Relaxed crystal structures

RuP4 (P21/c), relaxed in PBE:
{"group": "P2_1/c", "cell": {"a": 4.713, "b": 4.705, "c": 7.153, "beta": 99.45}, "sites": [["Ru", "2a", 0, 0, 0], ["P", "4e", 0.2136, 0.3085, 0.2484], ["P", "4e", 0.3788, 0.6504, 0.0885]]}

RuP4 (P-1), relaxed in PBE:
{"group": "P-1", "cell": {"a": 7.58, "b": 7.201, "c": 4.744, "alpha": 100.44, "beta": 90.36, "gamma": 111.19}, "sites": [["Ru", "1a", 0, 0, 0], ["Ru", "2i", 0.3287, 0.6267, 0.0587], ["P", "2i", 0.2145, 0.8381, 0.8231], ["P", "2i", 0.1246, 0.2962, 0.7955], ["P", "2i", 0.2311, 0.1688, 0.3909], ["P", "2i", 0.0997, 0.632, 0.4011], ["P", "2i", 0.4515, 0.4277, 0.2719], ["P", "2i", 0.4376, 0.0864, 0.6594]]}

RuP4 (C2/c), relaxed in PBE:
{"group": "C2/c", "cell": {"a": 5.194, "b": 10.844, "c": 6.288, "beta": 114.63}, "sites": [["Ru", "4e", 0, 0.9096, 0.25], ["P", "8f", 0.2617, 0.0702, 0.1689], ["P", "8f", 0.2705, 0.7582, 0.1829]]}

RuP4 (C2221), relaxed in PBE:
{"group": "C222_1", "cell": {"a": 5.158, "b": 10.661, "c": 5.712}, "sites": [["Ru", "4b", 0, 0.1699, 0.25], ["P", "8c", 0.3226, 0.3197, 0.1412], ["P", "8c", 0.2955, 0.0115, 0.1954]]}

RuP3 (Im-3), relaxed in PBE:
{"group": "Im-3", "cell": {"a": 8.062}, "sites": [["Ru", "8c", 0.25, 0.25, 0.25], ["P", "24g", 0, 0.3569, 0.1397]]}

RhP3 (Im-3), relaxed in PBE:
{"group": "Im-3", "cell": {"a": 8.059}, "sites": [["Rh", "8c", 0.25, 0.25, 0.25], ["P", "24g", 0, 0.3553, 0.1401]]}

RuP2 (Cmc21), relaxed in PBE:
{"group": "Cmc2_1", "cell": {"a": 3.542, "b": 10.532, "c": 4.631}, "sites": [["Ru", "4a", 0, 0.0994, 0], ["P", "4a", 0, 0.3015, 0.7806], ["P", "4a", 0, 0.4357, 0.1495]]}

CrP2 (Cmc21), no spin, relaxed in PBE:
{"group": "Cmc2_1", "cell": {"a": 2.948, "b": 10.799, "c": 4.853}, "sites": [["Cr", "4a", 0, 0.0951, 0], ["P", "4a", 0, 0.2964, 0.7991], ["P", "4a", 0, 0.4334, 0.1281]]}
